Relaxed point defects in TaPt5Si (P4/mmm)

Each is one defect in a periodic cell, named by the atoms that it adds and removes. Nearby atoms may have rearranged, and its site needn't be the most stable one. Unless it was free, the lattice is the bulk crystal's, which may come from another functional.

One Pt vacancy (Pt39Si8Ta8), relaxed in r2SCAN:
55
Lattice="0 -7.9322 6.9103 -7.9322 0 6.9103 -15.8644 -15.8644 13.8205" pbc="T T T"
Si -1.983 -1.983 3.455
Pt -1.978 -3.973 4.925
Pt -3.973 -1.978 4.925
Pt -5.949 -5.949 6.91
Pt -1.984 -5.949 6.91
Pt -5.949 -1.984 6.91
Pt -7.925 -9.921 8.896
Pt -3.973 -9.921 8.896
Pt -9.921 -7.925 8.896
Pt -5.949 -7.932 8.896
Pt -7.932 -5.949 8.896
Pt -9.921 -3.973 8.896
Si -9.915 -9.915 10.365
Si -5.949 -9.915 10.365
Si -9.915 -5.949 10.365
Pt -9.921 -11.905 11.835
Pt -5.949 -11.898 11.835
Pt -11.905 -9.921 11.835
Pt -7.925 -9.91 11.835
Pt -9.91 -7.925 11.835
Pt -11.898 -5.949 11.835
Pt -5.949 -7.908 11.895
Pt -7.908 -5.949 11.895
Ta -15.823 -15.823 13.821
Ta -11.94 -15.823 13.821
Pt -9.915 -13.881 13.821
Ta -15.823 -11.94 13.821
Ta -11.94 -11.94 13.821
Ta -7.934 -11.897 13.821
Pt -13.881 -9.915 13.821
Pt -9.915 -9.915 13.821
Ta -11.897 -7.934 13.821
Pt -13.881 -15.84 15.747
Pt -15.84 -13.881 15.747
Pt -11.922 -13.881 15.747
Pt -13.881 -11.922 15.747
Pt -15.858 -17.842 15.806
Pt -11.905 -17.842 15.806
Pt -17.842 -15.858 15.806
Pt -17.842 -11.905 15.806
Si -13.881 -13.881 17.237
Si -13.881 -17.847 17.276
Si -17.847 -13.881 17.276
Pt -15.858 -17.853 18.745
Pt -17.853 -15.858 18.745
Pt -13.881 -15.865 18.745
Pt -15.865 -13.881 18.745
Pt -13.881 -19.855 18.805
Pt -19.855 -13.881 18.805
Ta -19.829 -19.829 20.731
Pt -17.847 -17.847 20.731
Ta -15.866 -15.866 20.731
Pt -19.83 -21.814 22.716
Pt -21.814 -19.83 22.716
Si -21.814 -21.814 24.225
